Relaxed structures from a DFT study of interstitial H near the interface of Si3N4 on the polar faces of GaN

They can include metastable forms and reference structures, such as a clean host or a free molecule. Learned potentials proposed many of the starting structures, and made any amorphous part.

A periodic cell (Ga75H22N146Si50, net moment 1 μB), relaxed in r2SCAN:
293
Lattice="11.4786 0 0 -0.4415 11.4701 0 -0.2932 -0.2245 23.9293" pbc="T T T"
H 7.261 10.276 0.014
N 10.161 1.226 0.433
N 0.035 6.625 0.535
N 6.967 1.952 0.728
N 9.177 4.399 0.674
N 1.687 0.43 0.803
N 3.832 2.718 0.828
N 0.763 3.561 0.833
N 6.133 4.975 0.761
N 3.058 5.77 0.846
N 2.161 8.849 0.827
N 10.537 9.632 0.776
N 4.28 11.077 0.763
N 8.302 7.354 0.919
N 5.26 8.072 0.89
N 7.413 10.398 1.003
Ga 8.723 2.489 1.245
Ga 9.233 10.967 1.323
Ga 6.53 0.268 1.45
Ga 0.398 1.67 1.361
Ga 5.695 3.169 1.417
Ga 10.942 4.87 1.424
Ga 4.747 6.256 1.424
Ga 1.781 7.02 1.371
Ga 10.136 7.837 1.351
Ga 0.837 10.182 1.384
Ga 3.355 0.902 1.465
Ga 2.571 4.096 1.485
Ga 7.85 5.561 1.464
Ga 3.905 9.318 1.505
Ga 6.996 8.607 1.564
N 0.355 1.736 3.33
N 8.781 2.5 3.253
N 10.964 4.826 3.339
N 1.692 7.085 3.349
N 10.106 7.845 3.308
N 9.217 10.935 3.295
N 6.528 0.197 3.39
N 3.47 0.947 3.399
N 5.653 3.255 3.362
N 2.567 4.001 3.412
N 7.872 5.549 3.378
N 4.811 6.312 3.385
N 3.907 9.361 3.412
N 0.814 10.125 3.353
N 6.998 8.611 3.462
Ga 1.677 0.447 4
Ga 10.085 1.236 3.988
Ga 7.01 1.992 3.975
Ga 3.9 2.733 4.035
Ga 0.797 3.504 4.006
Ga 9.205 4.262 3.985
Ga 6.102 5.028 4.025
Ga 3.021 5.806 3.999
Ga -0.055 6.598 4.018
Ga 8.352 7.335 4.022
Ga 2.115 8.859 4.026
Ga 10.53 9.645 3.979
Ga 7.455 10.425 4.011
Ga 5.228 8.079 4.064
Ga 4.341 11.155 4.059
N 7.005 1.986 5.937
N 9.214 4.272 5.934
N 10.531 9.647 5.937
N 1.689 0.457 5.964
N 10.093 1.225 5.952
N 3.903 2.742 5.98
N 0.81 3.508 5.958
N 6.114 5.031 5.963
N 3.022 5.804 5.955
N -0.065 6.581 5.963
N 8.343 7.343 5.959
N 5.226 8.095 5.994
N 2.129 8.875 5.971
N 7.452 10.414 5.96
N 4.342 11.16 5.998
Ga 6.559 0.207 6.606
Ga 3.446 0.966 6.629
Ga 0.378 1.73 6.63
Ga 8.764 2.491 6.591
Ga 5.674 3.244 6.601
Ga 2.576 4.022 6.608
Ga 10.979 4.788 6.595
Ga 7.886 5.552 6.568
Ga 4.785 6.3 6.606
Ga 1.71 7.086 6.599
Ga 10.104 7.877 6.603
Ga 7.005 8.624 6.581
Ga 3.893 9.371 6.616
Ga 0.809 10.152 6.628
Ga 9.217 10.912 6.61
N 8.761 2.498 8.544
N 10.994 4.793 8.548
N 7.882 5.568 8.505
N 1.719 7.092 8.541
N 6.999 8.629 8.524
N 6.548 0.196 8.567
N 3.447 0.971 8.585
N 0.392 1.729 8.605
N 5.668 3.24 8.552
N 2.579 4.021 8.566
N 4.79 6.292 8.552
N 10.111 7.907 8.553
N 3.894 9.36 8.556
N 0.821 10.155 8.601
N 9.217 10.913 8.572
Ga 9.207 4.302 9.131
Ga -0.053 6.604 9.141
Ga 8.338 7.357 9.123
Ga 5.237 8.086 9.143
Ga 10.089 1.229 9.2
Ga 6.996 1.981 9.193
Ga 3.9 2.754 9.222
Ga 0.834 3.516 9.246
Ga 6.132 5.022 9.159
Ga 3.015 5.803 9.202
Ga 2.136 8.862 9.227
Ga 7.448 10.399 9.187
Ga 4.32 11.144 9.178
Ga 1.71 0.448 9.294
Ga 10.549 9.682 9.284
N 8.35 7.381 11.041
N 10.07 1.246 11.143
N 9.201 4.343 11.058
N 6.147 4.992 11.111
N -0.054 6.639 11.064
N 5.251 8.052 11.082
N 4.281 11.098 11.119
N 6.998 1.962 11.165
N 3.903 2.764 11.184
N 0.831 3.531 11.248
N 3.009 5.805 11.15
N 2.151 8.836 11.187
N 7.438 10.395 11.157
N 1.732 0.439 11.295
N 10.563 9.748 11.323
Ga 6.487 0.153 11.711
Ga 8.778 2.567 11.701
Ga 10.964 4.872 11.652
Ga 7.876 5.627 11.715
Ga 4.801 6.257 11.702
Ga 10.098 7.904 11.73
Ga 7.004 8.592 11.703
Ga 5.679 3.229 11.777
Ga 1.68 7.054 11.817
Ga 3.936 9.285 11.751
Ga 3.51 0.974 11.856
Ga 0.352 1.719 11.863
Ga 2.604 4.058 11.924
Ga 9.135 11.001 11.866
Ga 0.932 10.108 12.011
H 0.2 1.542 13.403
N 6.099 -0.042 13.539
H 3.908 1.17 13.477
N 8.945 2.954 13.557
N 10.796 5.202 13.591
N 8.084 5.779 13.636
N 5.011 6.105 13.602
N 10.003 7.823 13.632
N 6.988 8.283 13.598
N 1.408 7.127 13.747
N 2.953 4.269 13.804
N 4.063 8.678 13.751
N 9.017 0 13.945
N 5.582 3.147 13.86
H -0.011 4.538 14.003
N 1.581 9.817 13.97
H 6.552 3.381 14.098
Si 9.151 4.575 14.082
Si 8.406 7.42 14.144
H 4.271 9.619 14.122
Si 5.5 7.61 14.192
Si 4.563 4.648 14.347
Si -0.213 6.838 14.262
H 0.442 2.663 14.446
Si 5.535 1.305 14.519
Si 2.391 8.336 14.482
H 9.314 10.969 14.484
Si 6.95 11.178 14.616
Si 8.812 1.715 14.712
N 0.552 3.391 15.16
N 7.221 1.373 15.259
Si 2.176 3.898 15.267
Si 0.899 10.595 15.255
N 1.518 0.804 15.513
N 10.673 10.638 15.679
N 9.203 4.331 15.752
N 4.641 0.436 15.906
N 10.08 1.834 15.918
N 3.368 2.727 15.855
N 5.699 7.642 15.908
N 8.475 7.859 15.856
N 6.587 10.169 15.926
N -0.381 6.789 16.017
N 4.713 4.828 16.084
Si 10.609 3.457 16.171
N 2.809 8.041 16.178
Si -0.112 0.803 16.27
Si 3.019 1.165 16.286
H 9.055 5.129 16.356
N 1.957 5.246 16.404
Si 7.043 8.584 16.433
Si 9.81 7.584 16.893
Si 4.382 7.925 16.9
N 1.294 10.03 16.905
Si 5.269 10.855 16.904
H 6.405 2.034 17.011
Si 4.545 3.337 16.968
Si 0.503 5.749 17.15
Si 3.456 5.39 17.197
Si -0.359 10.197 17.298
N 4.258 9.571 17.545
N 11.073 4.206 17.613
Si 2.518 9.165 17.601
N 5.711 2.353 17.699
H 6.814 6.044 17.828
N 2.591 1.336 17.943
N 10.308 8.915 17.942
N -0.138 0.317 18.002
N 9.401 6.435 18.088
N 4.069 6.695 18.101
N 7.099 8.763 18.15
N 6.882 0.118 18.159
N 3.51 3.996 18.198
H 1.958 0.634 18.299
H 8.789 2.127 18.562
N 0.61 6.744 18.59
Si 7.93 5.987 18.785
Si 2.656 2.737 18.92
Si 7.39 10.355 18.869
Si 10.062 3.883 19.047
Si 5.963 1.281 19.115
N 9.639 2.2 19.118
N 8.352 4.42 19.327
N 2.118 8.848 19.346
Si 10.369 0.686 19.414
Si 10.569 6.511 19.37
N 8.988 10.67 19.509
Si 10.116 9.293 19.641
Si 6.517 8.123 19.711
Si 4.276 6.289 19.817
N 5.006 -0.054 19.933
Si 1.607 7.263 19.943
N 1.282 3.026 19.952
N 3.775 2.327 20.14
N 10.923 4.975 20.074
N 5.432 4.921 20.154
N 7.504 6.854 20.243
N 2.571 5.858 20.272
N 9.907 7.77 20.32
N 4.903 7.935 20.269
N 6.649 9.757 20.309
N 6.375 2.481 20.36
Si 7.12 4.04 20.435
N 2.167 0.315 20.57
Si 1.115 4.654 20.608
N -0.022 9.896 20.592
Si 1.714 10.052 20.589
Si 3.792 0.751 20.723
Si 4.879 3.403 20.719
Si 4.807 9.74 20.779
Si 1.129 1.607 21.043
N 11.001 0.938 21.123
H -0.385 10.706 21.112
Si 8.701 7.362 21.469
H 0.162 8.221 21.524
N 0.712 7.364 21.562
N 3.142 9.889 21.68
Si 7.285 10.092 21.906
N 8.377 0.277 22.149
N 7.366 4.293 22.168
N 0.78 4.821 22.316
N 8.207 8.738 22.311
N 4.527 3.635 22.398
N 9.551 6.019 22.355
N 5.54 10.156 22.386
N 4.244 0.988 22.453
Si 9.824 1.247 22.509
H 5.215 1.337 22.476
N 1.695 2.3 22.528
N 10.132 3.029 22.512
H 7.618 0.778 22.628
H 5.501 6.115 22.553
Si -0.157 6.234 22.656
Si 8.975 4.391 22.837
Si 5.801 4.725 22.95
Si 0.376 3.352 23.049
Si 4.049 10.721 22.974
Si 3.384 2.486 23.054
H 1.92 8.612 23.735
H 10.176 9.396 23.684
H 7.954 7.281 23.839
H 5.004 7.887 23.8

A periodic cell (Ga75H22N146Si50, net moment 1 μB), relaxed in r2SCAN:
293
Lattice="11.4786 0 0 -0.4415 11.4701 0 -0.2932 -0.2245 23.9293" pbc="T T T"
H 7.268 10.292 0.018
N 10.172 1.228 0.443
N 0.03 6.635 0.524
N 7.004 1.986 0.739
N 9.185 4.407 0.681
N 1.692 0.436 0.825
N 3.839 2.717 0.834
N 0.77 3.57 0.836
N 6.118 4.993 0.767
N 3.063 5.782 0.84
N 2.171 8.863 0.827
N 10.544 9.638 0.78
N 4.306 11.099 0.776
N 8.303 7.367 0.918
N 5.266 8.086 0.892
N 7.423 10.412 1.007
Ga 8.751 2.489 1.281
Ga 9.242 10.972 1.332
Ga 6.537 0.288 1.438
Ga 0.411 1.677 1.371
Ga 5.692 3.164 1.421
Ga 10.963 4.881 1.435
Ga 4.735 6.287 1.448
Ga 1.786 7.036 1.361
Ga 10.137 7.847 1.355
Ga 0.844 10.189 1.391
Ga 3.371 0.901 1.467
Ga 2.589 4.097 1.473
Ga 7.852 5.577 1.462
Ga 3.917 9.348 1.498
Ga 6.998 8.624 1.568
N 0.361 1.745 3.339
N 8.794 2.509 3.274
N 10.97 4.835 3.345
N 1.695 7.093 3.343
N 10.108 7.851 3.31
N 9.224 10.942 3.302
N 6.537 0.21 3.387
N 3.475 0.954 3.407
N 5.658 3.262 3.364
N 2.574 4.01 3.407
N 7.874 5.556 3.373
N 4.813 6.323 3.395
N 3.912 9.372 3.412
N 0.818 10.129 3.36
N 7.002 8.62 3.465
Ga 1.684 0.453 4.001
Ga 10.096 1.24 4
Ga 7.015 2 3.981
Ga 3.902 2.739 4.036
Ga 0.806 3.511 4.009
Ga 9.211 4.274 3.992
Ga 6.105 5.034 4.027
Ga 3.02 5.813 4.001
Ga -0.049 6.608 4.021
Ga 8.354 7.343 4.023
Ga 2.123 8.867 4.025
Ga 10.535 9.651 3.985
Ga 7.459 10.437 4.013
Ga 5.23 8.094 4.069
Ga 4.349 11.165 4.059
N 7.009 1.991 5.941
N 9.217 4.279 5.939
N 10.534 9.651 5.942
N 1.692 0.461 5.968
N 10.097 1.229 5.96
N 3.906 2.748 5.982
N 0.814 3.513 5.96
N 6.117 5.036 5.964
N 3.024 5.809 5.957
N -0.062 6.587 5.965
N 8.345 7.348 5.96
N 5.229 8.101 5.997
N 2.133 8.879 5.972
N 7.455 10.42 5.962
N 4.347 11.165 6
Ga 6.563 0.212 6.609
Ga 3.45 0.97 6.629
Ga 0.383 1.735 6.634
Ga 8.767 2.497 6.594
Ga 5.676 3.249 6.603
Ga 2.579 4.027 6.611
Ga 10.983 4.793 6.597
Ga 7.887 5.558 6.571
Ga 4.787 6.305 6.607
Ga 1.714 7.091 6.602
Ga 10.106 7.881 6.606
Ga 7.008 8.63 6.582
Ga 3.896 9.377 6.617
Ga 0.813 10.156 6.63
Ga 9.219 10.916 6.615
N 8.762 2.501 8.546
N 10.995 4.795 8.55
N 7.882 5.57 8.508
N 1.72 7.094 8.543
N 6.999 8.631 8.525
N 6.55 0.198 8.569
N 3.449 0.973 8.586
N 0.393 1.731 8.608
N 5.669 3.242 8.553
N 2.58 4.023 8.568
N 4.79 6.294 8.553
N 10.112 7.909 8.555
N 3.895 9.362 8.558
N 0.823 10.156 8.603
N 9.218 10.914 8.575
Ga 9.208 4.304 9.132
Ga -0.052 6.606 9.142
Ga 8.338 7.359 9.125
Ga 5.238 8.088 9.144
Ga 10.09 1.231 9.201
Ga 6.996 1.982 9.195
Ga 3.901 2.756 9.223
Ga 0.835 3.518 9.248
Ga 6.132 5.023 9.161
Ga 3.016 5.805 9.203
Ga 2.137 8.864 9.229
Ga 7.449 10.4 9.19
Ga 4.321 11.146 9.179
Ga 1.712 0.45 9.295
Ga 10.55 9.684 9.286
N 8.349 7.38 11.042
N 10.068 1.245 11.144
N 9.2 4.342 11.059
N 6.145 4.991 11.112
N -0.056 6.638 11.064
N 5.25 8.05 11.083
N 4.28 11.097 11.12
N 6.996 1.96 11.166
N 3.902 2.762 11.184
N 0.83 3.53 11.249
N 3.008 5.804 11.15
N 2.15 8.835 11.188
N 7.437 10.394 11.159
N 1.732 0.438 11.296
N 10.562 9.747 11.324
Ga 6.486 0.15 11.713
Ga 8.777 2.565 11.701
Ga 10.962 4.871 11.652
Ga 7.874 5.627 11.714
Ga 4.8 6.254 11.704
Ga 10.096 7.904 11.731
Ga 7.003 8.59 11.705
Ga 5.679 3.226 11.779
Ga 1.678 7.053 11.816
Ga 3.936 9.284 11.753
Ga 3.51 0.973 11.857
Ga 0.351 1.717 11.862
Ga 2.603 4.056 11.923
Ga 9.133 11 11.868
Ga 0.932 10.106 12.013
H 0.191 1.532 13.4
N 6.096 -0.051 13.54
H 3.904 1.164 13.477
N 8.939 2.948 13.557
N 10.791 5.199 13.589
N 8.08 5.776 13.635
N 5.009 6.097 13.604
N 9.999 7.82 13.633
N 6.983 8.279 13.598
N 1.405 7.12 13.743
N 2.952 4.263 13.802
N 4.059 8.672 13.752
N 9.012 -0.007 13.945
N 5.579 3.139 13.859
H -0.015 4.534 14
N 1.575 9.809 13.969
H 6.549 3.371 14.099
Si 9.146 4.57 14.079
Si 8.402 7.417 14.145
H 4.267 9.612 14.125
Si 5.496 7.603 14.192
Si 4.561 4.638 14.348
Si -0.217 6.834 14.26
H 0.437 2.654 14.439
Si 5.532 1.296 14.521
Si 2.386 8.328 14.481
H 9.311 10.963 14.485
Si 6.946 11.167 14.619
Si 8.806 1.707 14.71
N 0.546 3.384 15.15
N 7.217 1.364 15.261
Si 2.171 3.888 15.261
Si 0.89 10.587 15.254
N 1.507 0.796 15.503
N 9.199 4.327 15.749
N 10.665 10.628 15.682
N 3.359 2.716 15.85
N 4.633 0.424 15.902
N 10.075 1.827 15.915
N 5.693 7.631 15.908
N 8.471 7.855 15.856
N 6.582 10.159 15.929
N -0.382 6.786 16.015
N 4.71 4.811 16.086
Si 10.605 3.448 16.161
N 2.799 8.03 16.176
Si -0.119 0.794 16.271
Si 3.008 1.154 16.278
H 9.059 5.126 16.352
N 1.952 5.236 16.397
Si 7.036 8.574 16.437
Si 9.812 7.587 16.888
Si 4.372 7.914 16.895
N 1.29 10.028 16.904
Si 5.258 10.843 16.905
H 6.4 2.023 17.036
Si 4.533 3.318 16.971
Si 0.5 5.741 17.145
Si 3.449 5.373 17.193
Si -0.362 10.193 17.302
N 4.249 9.556 17.542
N 11.069 4.197 17.604
Si 2.509 9.155 17.6
N 5.694 2.336 17.712
H 6.804 6.055 17.813
N 2.585 1.334 17.929
N 10.309 8.907 17.946
N -0.156 0.309 18.002
N 9.401 6.435 18.079
N 4.064 6.679 18.094
N 6.855 0.096 18.166
N 3.499 3.984 18.199
N 7.091 8.742 18.156
H 2.036 0.596 18.342
H 8.781 2.111 18.548
N 0.604 6.724 18.592
Si 7.926 6.002 18.761
Si 2.653 2.719 18.925
Si 7.37 10.339 18.877
Si 10.059 3.869 19.029
Si 5.909 1.238 19.127
N 9.622 2.192 19.116
N 8.334 4.416 19.278
N 2.103 8.834 19.338
Si 10.355 0.675 19.415
Si 10.562 6.501 19.368
N 8.972 10.658 19.511
Si 10.107 9.286 19.645
Si 6.495 8.107 19.718
Si 4.258 6.277 19.805
N 4.968 -0.072 19.942
N 1.272 3.016 19.948
Si 1.6 7.254 19.939
N 3.772 2.296 20.136
N 5.429 4.881 20.15
N 10.899 4.96 20.072
N 7.485 6.823 20.245
Si 7.053 4.018 20.29
N 2.565 5.846 20.273
N 9.886 7.757 20.315
N 4.889 7.901 20.278
N 6.63 9.737 20.314
N 6.371 2.453 20.354
N 2.133 0.305 20.508
Si 1.1 4.636 20.602
N -0.034 9.872 20.606
Si 1.711 10.05 20.583
Si 4.862 3.357 20.746
Si 3.765 0.728 20.794
Si 4.774 9.731 20.802
Si 1.121 1.588 21.043
N 10.982 0.927 21.123
H -0.392 10.687 21.12
Si 8.682 7.359 21.46
H 0.162 8.223 21.517
N 0.692 7.351 21.551
N 3.135 9.875 21.672
Si 7.251 10.076 21.914
N 8.371 0.259 22.173
N 7.36 4.096 22.187
N 0.761 4.819 22.311
N 9.516 5.998 22.349
N 8.181 8.718 22.314
H 7.219 3.091 22.39
N 4.497 3.644 22.406
N 5.524 10.14 22.398
N 4.088 0.94 22.465
Si 9.828 1.22 22.518
N 1.676 2.295 22.524
N 10.137 3.014 22.521
H 5.638 6.121 22.489
H 7.613 0.73 22.687
Si -0.162 6.233 22.651
Si 9.049 4.38 22.864
Si 5.7 4.739 22.983
Si 4.05 10.824 22.963
Si 3.41 2.386 23.052
Si 0.394 3.343 23.051
H 1.936 8.642 23.734
H 10.189 9.405 23.687
H 7.954 7.314 23.839
H 5.006 7.922 23.802

A periodic cell (Ga75H22N146Si50, charge -1), relaxed in r2SCAN:
293
Lattice="11.4786 0 0 -0.4415 11.4701 0 -0.2932 -0.2245 23.9293" pbc="T T T"
H 7.173 10.33 0.041
N 10.146 1.22 0.466
N 0.009 6.603 0.516
N 9.147 4.39 0.663
N 6.079 4.981 0.706
N 3.811 2.673 0.79
N 0.729 3.545 0.828
N 3.032 5.758 0.848
N 2.137 8.849 0.833
N 10.507 9.625 0.78
N 4.263 11.13 0.773
N 1.655 0.418 0.858
N 6.975 1.967 0.902
N 8.271 7.345 0.913
N 5.231 8.085 0.894
N 7.378 10.407 1.027
Ga 8.73 2.498 1.253
Ga 1.757 7.02 1.33
Ga 10.105 7.821 1.317
Ga 9.201 10.964 1.31
Ga 0.375 1.668 1.37
Ga 5.652 3.189 1.381
Ga 2.552 4.064 1.428
Ga 10.916 4.866 1.39
Ga 7.797 5.548 1.412
Ga 4.728 6.259 1.38
Ga 0.81 10.164 1.38
Ga 6.489 0.27 1.471
Ga 3.332 0.898 1.472
Ga 6.972 8.608 1.549
Ga 3.881 9.348 1.48
N 0.331 1.739 3.344
N 8.781 2.508 3.277
N 10.941 4.832 3.319
N 7.843 5.547 3.349
N 1.668 7.088 3.33
N 10.081 7.843 3.292
N 9.192 10.937 3.296
N 6.5 0.194 3.42
N 3.445 0.952 3.414
N 5.615 3.272 3.355
N 2.543 3.998 3.381
N 4.787 6.323 3.363
N 3.883 9.374 3.404
N 0.785 10.122 3.361
N 6.976 8.614 3.457
Ga 6.984 2.007 3.931
Ga 1.652 0.447 3.987
Ga 10.065 1.236 3.991
Ga 3.873 2.742 4.022
Ga 0.776 3.513 3.981
Ga 9.184 4.275 3.965
Ga 6.073 5.037 4
Ga 2.999 5.806 3.954
Ga -0.076 6.602 3.993
Ga 8.325 7.33 3.991
Ga 5.201 8.087 4.04
Ga 2.095 8.859 4.005
Ga 10.501 9.642 3.963
Ga 7.43 10.427 4.002
Ga 4.314 11.16 4.061
N 6.981 2 5.916
N 0.784 3.52 5.941
N 9.19 4.287 5.921
N 6.09 5.044 5.947
N 2.997 5.812 5.928
N -0.09 6.591 5.946
N 8.319 7.352 5.939
N 10.502 9.654 5.927
N 1.662 0.464 5.96
N 10.068 1.23 5.955
N 3.875 2.752 5.972
N 5.201 8.106 5.979
N 2.106 8.883 5.957
N 7.43 10.423 5.955
N 4.316 11.169 6.001
Ga 7.859 5.564 6.548
Ga 6.536 0.222 6.588
Ga 3.42 0.976 6.618
Ga 0.355 1.742 6.615
Ga 8.736 2.504 6.572
Ga 5.65 3.255 6.578
Ga 2.551 4.035 6.587
Ga 10.955 4.799 6.577
Ga 4.758 6.31 6.583
Ga 1.687 7.094 6.577
Ga 10.078 7.884 6.587
Ga 6.981 8.633 6.562
Ga 3.868 9.38 6.604
Ga 0.783 10.156 6.611
Ga 9.193 10.918 6.605
N 8.737 2.514 8.529
N 5.644 3.254 8.531
N 2.553 4.035 8.546
N 10.97 4.807 8.53
N 7.858 5.584 8.486
N 4.766 6.307 8.532
N 1.693 7.106 8.521
N 10.087 7.92 8.539
N 6.978 8.645 8.507
N 3.868 9.376 8.543
N 6.526 0.213 8.551
N 3.423 0.983 8.573
N 0.367 1.744 8.588
N 0.793 10.162 8.583
N 9.194 10.923 8.566
Ga 9.183 4.321 9.117
Ga 6.108 5.035 9.142
Ga -0.077 6.618 9.13
Ga 8.314 7.371 9.113
Ga 5.214 8.105 9.125
Ga 10.065 1.243 9.188
Ga 6.971 1.997 9.18
Ga 3.875 2.769 9.208
Ga 0.809 3.531 9.232
Ga 2.989 5.819 9.182
Ga 2.111 8.876 9.218
Ga 7.421 10.416 9.181
Ga 4.298 11.159 9.173
Ga 1.683 0.456 9.277
Ga 10.525 9.693 9.282
N 9.177 4.37 11.039
N -0.079 6.658 11.049
N 8.328 7.401 11.027
N 10.045 1.263 11.127
N 6.974 1.987 11.148
N 6.125 5.011 11.091
N 2.984 5.828 11.123
N 5.232 8.084 11.058
N 7.411 10.422 11.149
N 4.261 11.12 11.109
N 3.875 2.781 11.161
N 0.805 3.547 11.227
N 2.127 8.857 11.175
N 1.695 0.444 11.252
N 10.536 9.761 11.316
Ga 10.941 4.891 11.648
Ga 6.458 0.183 11.719
Ga 8.758 2.592 11.682
Ga 7.85 5.652 11.717
Ga 4.78 6.29 11.666
Ga 10.072 7.917 11.739
Ga 6.986 8.614 11.697
Ga 0.334 1.729 11.845
Ga 5.647 3.245 11.765
Ga 1.656 7.074 11.811
Ga 3.913 9.309 11.75
Ga 3.464 0.987 11.862
Ga 2.58 4.079 11.908
Ga 9.11 11.02 11.868
Ga 0.913 10.125 12.023
H 3.688 1.131 13.431
H 0.211 1.529 13.384
N 8.959 2.978 13.526
N 5.004 6.165 13.547
N 6.099 0.041 13.556
N 10.782 5.225 13.577
N 8.068 5.807 13.634
N 9.982 7.843 13.637
N 6.983 8.329 13.587
N 1.382 7.151 13.726
N 4.044 8.72 13.733
N 2.916 4.333 13.776
N 9.029 0.003 13.923
N 5.568 3.187 13.854
H -0.026 4.559 13.997
N 1.558 9.838 13.972
H 6.538 3.458 14.059
Si 9.141 4.6 14.074
H 4.233 9.655 14.126
Si 8.386 7.455 14.173
Si 5.489 7.66 14.181
Si 4.517 4.733 14.303
Si -0.231 6.857 14.272
H 0.45 2.69 14.436
Si 2.366 8.348 14.488
H 9.33 10.981 14.475
Si 5.631 1.382 14.591
Si 6.959 11.201 14.63
Si 8.865 1.733 14.681
N 0.553 3.424 15.141
N 7.289 1.417 15.256
Si 2.176 3.937 15.268
Si 0.921 10.618 15.289
N 1.562 0.83 15.544
N 9.192 4.336 15.735
N 10.692 10.681 15.687
N 3.413 2.792 15.808
N 4.693 0.547 15.925
N 10.117 1.846 15.875
N 5.69 7.696 15.881
N 8.454 7.899 15.883
N 4.656 4.969 16.006
N -0.4 6.789 16.014
N 6.59 10.245 15.969
Si 10.604 3.469 16.163
N 2.765 8.004 16.157
Si -0.076 0.837 16.282
Si 3.066 1.24 16.288
H 9.016 5.108 16.366
N 1.938 5.222 16.45
Si 7.014 8.642 16.473
H 6.699 2.351 16.801
Si 4.636 3.474 16.845
Si 9.806 7.602 16.918
Si 4.351 7.93 16.869
N 1.284 10.021 16.927
Si 5.228 10.9 16.957
Si 3.439 5.424 17.225
Si 0.476 5.736 17.167
Si -0.365 10.231 17.319
N 4.2 9.585 17.423
N 5.995 2.704 17.462
N 11.05 4.187 17.611
Si 2.501 9.148 17.64
H 6.875 6.125 17.781
N 2.702 1.386 17.945
N 10.291 8.947 17.946
N -0.107 0.378 18.003
N 9.425 6.448 18.107
N 4.046 6.734 18.102
N 3.678 3.999 18.176
N 6.977 8.86 18.17
N 6.646 0.207 18.276
H 2.039 0.717 18.314
N 0.611 6.737 18.577
Si 7.926 6.034 18.806
Si 6.042 1.743 18.888
Si 3.042 2.695 19.009
Si 10.018 3.902 19.05
Si 7.283 10.444 18.96
N 9.623 2.226 19.148
Si 10.369 0.712 19.399
N 8.364 4.499 19.39
Si 10.598 6.483 19.401
N 2.097 8.784 19.377
N 8.969 10.725 19.461
H 8.712 2.219 19.628
Si 10.097 9.306 19.656
N 4.464 1.915 19.833
Si 4.367 6.166 19.811
Si 6.474 8.178 19.759
Si 1.627 7.202 19.933
N 4.167 10.618 19.941
N 1.701 2.989 20.076
N 11.024 4.913 20.056
N 5.564 5.028 20.06
N 2.598 5.805 20.246
N 7.539 6.956 20.222
N 6.811 2.418 20.268
N 9.94 7.765 20.342
Si 6.959 4.161 20.376
N 4.891 7.803 20.366
N 6.725 9.741 20.383
N 2.173 0.275 20.474
Si 3.861 0.451 20.496
Si 1.259 4.612 20.607
N -0.03 9.883 20.61
Si 1.74 9.994 20.635
Si 1.203 1.549 21.047
Si 4.493 9.379 21.011
N 11.034 0.943 21.124
H -0.365 10.717 21.105
Si 5.555 2.141 21.525
N 0.717 7.291 21.549
Si 8.703 7.357 21.465
H 0.192 8.166 21.519
N 2.922 9.634 22.014
Si 7.24 9.994 21.966
N 8.426 0.162 22.198
N 4.169 0.9 22.237
N 7.296 4.312 22.155
N 0.803 4.758 22.315
N 9.546 5.966 22.325
H 7.618 0.755 22.448
N 4.644 3.385 22.37
N 8.198 8.663 22.411
Si 9.822 1.205 22.504
H 6.461 1.604 22.539
N 10.085 2.99 22.519
H 5.233 6.043 22.52
N 5.454 9.972 22.469
N 1.654 2.203 22.583
Si -0.163 6.167 22.608
Si 8.917 4.364 22.799
Si 5.71 4.689 22.848
Si 3.384 2.336 22.992
Si 0.353 3.299 23.03
Si 3.991 10.74 22.96
H 1.945 8.678 23.738
H 10.138 9.384 23.688
H 7.929 7.329 23.833
H 4.985 7.944 23.805
